Relaxed structures: P6422 TaSi2(0001) on R-3m PdCoO2(0001)

1 cell of TaSi2(0001) on 3 of PdCoO2(0001), with [2-1-10] along [10-10]; the film is strained by +2.4% and +2.4% in the plane and −0.7% along its normal. The learned potential PET-MAD placed the film on the substrate, for up to three pairs of terminations. DFT then relaxed up to 6 Å on each side of the interface, with the rest of the substrate held and the rest of the film rigid, and the same atoms of each slab alone.

The interface (6 Co, 12 O, 6 Pd, 12 Si and 6 Ta atoms), relaxed in r2SCAN+rVV10:
42
Lattice="0 4.8792 0 -4.2255 -2.4396 0 0 0 35.84" pbc="T T F"
O -2.816 -1.619 6.614
O -4.225 0.821 6.614
O -1.407 0.821 6.614
Co -1.409 -0.806 7.481
Co -2.817 1.634 7.481
Co 0 1.634 7.481
O -4.224 -2.432 8.468
O -2.816 0.007 8.468
O -1.407 2.447 8.468
Pd -4.223 -2.437 10.431
Pd -2.814 0.003 10.431
Pd -1.406 2.442 10.431
O -2.817 0.001 12.421
O -0.003 0.002 12.421
O -1.409 2.437 12.421
Co -2.819 -1.628 13.378
Co -1.41 0.813 13.381
Co -0.003 3.254 13.377
O -4.224 -0.811 14.326
O -2.825 1.633 14.347
O -1.407 4.059 14.347
Pd -0.031 1.633 16.44
Pd -1.466 -0.806 16.492
Pd -2.854 1.601 16.492
Si -4.181 0.847 18.355
Si -2.793 3.265 18.355
Ta -1.311 0.866 18.622
Ta -3.473 -0.373 20.617
Si -2.027 2.166 20.67
Si -0.689 4.409 20.672
Si -2.029 -0.428 22.823
Ta -3.472 2.062 22.835
Si -0.692 2.108 22.822
Ta -1.361 0.841 25.012
Si -2.709 3.281 25.007
Si -0.011 3.283 25.006
Ta -3.472 -0.378 27.163
Si -2.025 2.12 27.159
Si -0.69 4.443 27.157
Ta -3.47 2.064 29.221
Si -1.996 -0.342 29.335
Si -0.724 2.038 29.341

The strained slab of P6422 TaSi2(0001) alone (12 Si and 6 Ta atoms), relaxed in r2SCAN+rVV10:
18
Lattice="0 4.8792 0 -4.2255 -2.4396 0 0 0 24" pbc="T T F"
Si -2.88 -1.658 6.489
Si -4.077 0.908 6.489
Ta -1.366 0.845 6.664
Si -2.018 2.156 8.715
Si -0.717 4.411 8.714
Ta -3.481 -0.376 8.751
Si -2.023 -0.432 10.901
Ta -3.48 2.064 10.897
Si -0.712 2.12 10.901
Ta -1.368 0.843 13.082
Si -2.717 3.283 13.077
Si -0.018 3.286 13.076
Ta -3.48 -0.375 15.233
Si -2.032 2.122 15.229
Si -0.698 4.446 15.228
Ta -3.478 2.067 17.291
Si -2.004 -0.339 17.405
Si -0.731 2.04 17.411

The interface (6 Co, 12 O, 6 Pd, 12 Si and 6 Ta atoms), relaxed in r2SCAN+rVV10:
42
Lattice="0 4.8792 0 -4.2255 -2.4396 0 0 0 35.84" pbc="T T F"
Pd -4.216 -2.426 6.617
Pd -2.807 0.014 6.617
Pd -1.399 2.454 6.617
O -2.819 0.003 8.682
O -0.002 0.003 8.682
O -1.411 2.442 8.682
Co -2.82 -1.624 9.621
Co -1.411 0.815 9.621
Co -0.003 3.255 9.621
O -1.411 -0.811 10.576
O -2.82 1.629 10.576
O -0.002 1.629 10.576
Pd -1.412 -0.81 12.564
Pd -2.82 1.63 12.564
Pd -0.002 1.63 12.564
O -1.411 -0.809 14.574
O -2.82 1.629 14.571
O -0.004 1.63 14.571
Co -4.223 -2.433 15.519
Co -2.821 -0.002 15.514
Co -1.416 2.445 15.513
O -2.804 -1.616 16.521
O -1.407 0.804 16.553
O -0.009 3.268 16.554
Si -4.166 0.619 18.319
Si -1.499 1.003 18.318
Ta -2.837 -1.633 18.595
Ta -0.726 -0.413 20.473
Si -3.508 -0.33 20.654
Si -2.169 1.944 20.654
Si -2.146 -0.356 22.755
Si -3.531 1.969 22.754
Ta -0.726 2.027 22.801
Ta -2.839 -1.634 24.947
Si -4.188 0.806 24.942
Si -1.489 0.809 24.94
Si -3.503 -0.355 27.094
Ta -0.725 -0.412 27.098
Si -2.169 1.969 27.092
Ta -0.723 2.029 29.156
Si -2.202 -0.437 29.276
Si -3.475 2.063 29.27
